Relaxed surfaces of BiNi2O4 (Fd-3m)

Miller indices refer to the conventional cell with roughly a = 8.8 Å. A slab's termination, or an adsorbate's site, needn't be the most stable one. Unless it was free, the lattice is the bulk crystal's, which may come from another functional.

A (311) slab with Cl added as an adsorbate (Bi12ClNi24O48, net moment 33 μB), relaxed in RPBE with the first 49 atoms held:
85
Lattice="6.3057 0 0 0 20.9136 0 0 0 22.5262" pbc="T T F"
Ni 4.729 4.588 6.443
O 0.06 16.99 6.489
O 3.093 16.99 6.489
Bi 4.729 19.29 6.627
O 3.408 5.936 6.688
O 6.051 5.936 6.688
O 4.729 0.496 6.943
O 1.576 0.51 7.019
Bi 1.576 8.749 7.034
O 4.729 2.898 7.09
O 1.576 10.842 7.1
Ni 0.013 1.657 7.331
Ni 3.14 1.657 7.331
O 4.729 10.818 7.299
Bi 4.729 15.878 7.302
Ni 1.576 17.869 7.289
Bi 1.576 5.153 7.685
Ni 4.729 7.126 7.651
Ni 3.177 11.928 7.662
Ni 6.281 11.928 7.662
O 1.576 2.902 7.77
O 1.576 13.067 7.863
O 0.228 19.117 7.973
O 2.925 19.117 7.973
O 4.729 13.114 8.107
O 3.289 8.44 8.346
O 6.17 8.44 8.346
Ni 1.576 20.511 8.632
Ni 4.729 9.86 8.987
Bi 1.576 14.774 9.232
O 1.576 17.106 9.186
O 0.211 0.993 9.287
O 2.942 0.993 9.287
O 4.729 16.862 9.294
Bi 4.729 4.215 9.562
O 4.729 6.386 9.586
O 3.37 11.331 9.606
O 6.089 11.331 9.606
O 1.576 6.172 9.735
Ni 0.025 18.159 9.813
Ni 3.128 18.159 9.813
Ni 1.576 2.377 10.013
Ni 4.729 12.833 10.013
Ni 0.025 7.508 10.213
Ni 3.128 7.508 10.213
O 1.576 19.494 10.291
Bi 4.729 0.538 10.464
O 4.729 8.804 10.732
Bi 1.576 10.892 10.794
O 3.373 14.349 10.422
O 6.084 14.35 10.421
O 4.738 19.215 10.403
O 2.959 3.746 10.708
O 0.184 3.797 10.797
O 1.595 8.539 10.831
Ni 4.722 15.816 11.047
Ni 1.545 5.121 11.405
O 3.299 17.3 11.716
O 6.127 17.278 11.741
O 4.731 12.552 11.915
O 1.685 1.76 11.994
O 2.843 6.447 12.032
O 0.126 6.602 12.12
O 1.577 12.62 12.139
Ni 3.178 13.747 12.356
Ni 6.275 13.748 12.356
Ni 4.776 18.57 12.378
Bi 1.552 20.52 12.365
O 4.57 1.757 12.559
Ni 3.106 3.005 12.654
Ni 6.274 2.985 12.742
Ni 1.592 7.791 12.726
Bi 4.78 9.77 12.728
O 4.724 14.842 12.742
O 1.571 14.862 12.889
O 3.632 20.018 12.914
O 1.607 4.136 12.989
Bi 1.578 16.944 13.039
O 4.564 4.129 13.203
Bi 4.604 6.266 13.429
O 0.327 9.01 13.415
Ni 5.049 0.176 13.511
O 3.267 8.447 13.536
O 5.907 19.417 13.581
Cl 0.186 1.341 14.733
